Relaxed surfaces of Zr2SiSe (Cmcm)

Miller indices refer to the conventional cell with roughly a = 3.7 Å, b = 22.2 Å, c = 3.7 Å. A slab's termination, or an adsorbate's site, needn't be the most stable one. Unless it was free, the lattice is the bulk crystal's, which may come from another functional.

A (010) slab (2 Se, 2 Si and 4 Zr atoms), relaxed in r2SCAN:
8
Lattice="3.7115 0 0 0 3.7764 0 0 0 23.5107" pbc="T T F"
Se 0 2.832 7.445
Zr 1.856 0.944 8.326
Zr 0 2.832 10.317
Si 1.856 0.944 11.008
Si 1.856 2.832 12.503
Zr 0 0.944 13.194
Zr 1.856 2.832 15.184
Se 0 0.944 16.066

A (111) slab (8 Se, 8 Si and 16 Zr atoms), relaxed in r2SCAN:
32
Lattice="5.295 0 0 -1.3008 10.9439 0 0 0 24.0148" pbc="T T F"
Si 4.589 0.496 7.443
Se 1.916 3.78 7.705
Zr 1.874 1.06 7.762
Zr 4.572 3.098 7.99
Se -0.746 6.394 8.026
Si 1.889 9.648 8.367
Zr 1.902 6.965 8.46
Zr -0.75 9.1 8.608
Si 1.919 0.046 10.189
Zr 4.548 0.719 10.245
Zr 1.874 2.774 10.439
Se 4.52 3.517 10.594
Se 1.857 5.823 10.847
Zr 4.501 6.601 10.891
Zr 1.882 8.654 11.108
Si -0.766 9.311 11.256
Si 3.184 10.656 12.759
Zr 1.836 0.37 12.907
Zr 4.513 2.422 13.123
Se 1.862 3.201 13.168
Se 4.493 5.506 13.42
Zr 1.844 6.249 13.576
Zr -0.83 8.304 13.77
Si 1.799 8.977 13.826
Zr 3.168 10.867 15.407
Zr 1.816 2.058 15.555
Si 0.529 10.319 15.648
Se 4.465 2.629 15.988
Zr 4.441 5.925 16.024
Se 1.803 5.243 16.31
Zr 1.845 7.963 16.253
Si -0.871 8.527 16.572

A (171) slab (12 Se, 12 Si and 24 Zr atoms), relaxed in r2SCAN:
48
Lattice="5.295 0 0 1.4845 14.2777 0 0 0 29.586" pbc="T T F"
Se 3.219 12.448 7.535
Zr 5.867 12.706 8.24
Zr 1.749 0.04 9.537
Se 5.855 10.353 9.463
Si 4.399 0.618 9.673
Si 0.492 2.619 9.84
Zr 3.205 11.076 10.007
Zr 3.067 2.894 10.403
Se 3.182 8.692 11.405
Zr 5.858 12.541 11.363
Zr 0.483 4.432 11.779
Si 3.116 0.729 11.895
Se 3.129 5.112 11.866
Si 3.219 13.027 11.864
Zr 5.828 9.318 11.976
Zr 0.45 1.24 12.316
Zr 3.18 10.76 13.345
Se 5.782 6.926 13.378
Zr 3.08 2.825 13.634
Si 5.825 11.273 13.786
Zr 3.134 7.468 13.907
Si 1.877 13.286 13.86
Se 0.435 3.294 14.18
Zr 4.518 13.764 14.304
Zr 5.797 8.993 15.282
Se 3.1 5.185 15.406
Zr 0.401 1.011 15.679
Si 3.142 9.471 15.726
Si 4.489 11.485 15.8
Zr 5.749 5.655 15.952
Se 3.047 1.554 16.208
Zr 1.839 11.997 16.241
Zr 3.085 7.24 17.27
Zr 4.486 13.439 17.61
Se 0.406 3.368 17.72
Si 5.714 7.75 17.691
Si 1.801 9.73 17.722
Zr 3.052 4.048 17.807
Zr 4.456 10.216 18.223
Se 1.837 14.065 18.181
Zr 5.763 5.586 19.183
Zr 1.814 11.681 19.579
Si 3.043 5.861 19.746
Si 4.431 7.861 19.913
Zr 1.786 8.439 20.049
Se 4.459 12.404 20.123
Zr 4.448 10.051 21.346
Se 1.8 10.309 22.051

A (151) slab (10 Se, 10 Si and 20 Zr atoms), relaxed in r2SCAN:
40
Lattice="5.295 0 0 -1.2089 12.7205 0 0 0 27.3399" pbc="T T F"
Se 4.428 1.638 7.439
Zr 1.779 2.016 8.087
Zr 4.438 3.788 9.132
Si 3.18 6.381 9.051
Si 1.791 4.387 9.174
Zr 0.462 6.744 9.566
Se 0.561 12.602 9.652
Zr 4.415 0.642 10.086
Zr 3.168 8.469 10.677
Se 0.521 9.159 10.667
Zr 1.776 2.301 11.194
Si 0.517 4.819 11.361
Si 4.428 2.853 11.621
Zr 3.147 5.387 11.702
Se 3.174 11.212 11.847
Zr 0.525 11.836 12.297
Zr 0.474 7.146 12.776
Se 3.124 7.713 13.22
Zr 4.395 0.832 13.42
Si 3.093 3.396 13.569
Si 1.743 1.389 13.771
Zr 0.44 3.952 13.92
Se 0.503 9.792 14.12
Zr 3.153 10.359 14.563
Zr 3.102 5.669 15.043
Se 0.453 6.292 15.493
Zr 0.48 12.118 15.638
Si 0.407 1.931 15.719
Si 3.11 12.686 15.979
Zr 3.06 2.483 16.146
Se 3.106 8.345 16.673
Zr 0.458 9.036 16.663
Zr 0.421 4.143 17.254
Se 3.066 4.903 17.687
Zr 3.165 10.761 17.774
Si 3.045 0.397 18.166
Zr 0.397 0.996 18.208
Si 0.447 11.124 18.289
Zr 3.057 2.768 19.253
Se 0.408 3.146 19.901

A (131) slab (10 Se, 10 Si and 20 Zr atoms), relaxed in r2SCAN:
40
Lattice="5.295 0 0 1.3926 11.5665 0 0 0 26.6234" pbc="T T F"
Se 1.82 4.583 7.354
Zr 4.464 5.064 7.917
Si 5.868 9.539 7.975
Zr 3.148 10.012 8.418
Si 4.473 7.611 8.509
Zr 1.826 7.016 8.579
Se 1.812 1.064 8.989
Zr 4.462 0.354 9.125
Se 4.458 3.274 9.883
Zr 1.808 4.041 10.145
Si 3.202 8.467 10.555
Zr 5.832 9.091 10.77
Zr 4.465 5.965 10.906
Si 1.823 6.579 11.196
Zr 3.163 11.049 11.428
Se 4.419 0.129 11.761
Se 1.778 2.377 12.396
Zr 4.424 3.09 12.655
Si 5.789 7.521 12.997
Zr 3.133 8.139 13.234
Zr 1.794 4.998 13.389
Si 4.434 5.616 13.626
Zr 5.798 10.047 13.969
Se 3.15 10.76 14.227
Se 4.411 1.442 14.863
Zr 1.764 2.088 15.195
Si 3.105 6.558 15.428
Zr 5.757 7.172 15.717
Zr 4.39 4.046 15.853
Si 1.726 4.67 16.069
Zr 3.119 9.096 16.478
Se 5.764 9.863 16.74
Zr 4.368 1.216 17.498
Se 1.723 0.506 17.634
Zr 3.101 6.121 18.044
Si 5.75 5.526 18.115
Zr 1.779 3.125 18.205
Si 4.354 3.598 18.648
Zr 5.758 8.074 18.707
Se 3.108 8.554 19.269

A (112) slab (14 Se, 14 Si and 28 Zr atoms), relaxed in r2SCAN:
56
Lattice="8.3284 0 0 -1.654 10.8961 0 0 0 26.5252" pbc="T T F"
Se 7.227 6.839 7.549
Zr -1.108 9.518 7.743
Si 7.177 0.826 8.034
Zr 7.288 3.504 8.21
Si 1.344 10.19 8.215
Se 1.474 4.26 8.591
Zr 1.248 7.54 8.683
Zr 1.327 1.536 9.052
Se 3.826 6.96 9.232
Zr 3.853 9.7 9.246
Si 3.896 1.028 9.684
Zr 3.822 3.705 9.8
Si 6.311 10.408 10.014
Zr 6.326 7.664 10.115
Se 6.317 4.592 10.415
Zr 6.365 1.746 10.607
Zr 0.496 9.773 10.902
Se 0.485 6.949 11.13
Zr 0.509 3.883 11.304
Si 0.513 1.137 11.549
Si 2.977 10.535 11.646
Zr 3.021 7.804 11.818
Se 2.999 4.727 12.129
Zr 3.013 1.891 12.292
Zr 5.502 9.927 12.543
Se 5.506 7.118 12.731
Zr 5.54 4 12.983
Si 5.513 1.284 13.171
Si -0.318 10.652 13.354
Zr -0.344 7.936 13.542
Se -0.311 4.818 13.795
Zr 8.022 2.009 13.982
Zr 2.182 10.045 14.233
Se 2.196 7.209 14.396
Zr 2.174 4.132 14.707
Si 2.218 1.401 14.879
Si 4.682 10.799 14.976
Zr 4.686 8.053 15.221
Se 4.71 4.986 15.395
Zr 4.7 2.163 15.624
Zr -1.169 10.19 15.918
Se 7.207 7.344 16.11
Zr 7.198 4.272 16.41
Si 7.213 1.527 16.511
Zr 1.374 8.231 16.726
Si 2.953 0.012 16.841
Zr 1.342 2.236 17.28
Se 1.37 4.976 17.293
Zr 3.869 10.4 17.473
Zr 3.947 4.396 17.842
Se 3.721 7.676 17.934
Si 3.852 1.746 18.31
Zr 6.236 8.431 18.315
Si 8.001 0.214 18.491
Zr 6.304 2.418 18.782
Se 6.297 5.097 18.976
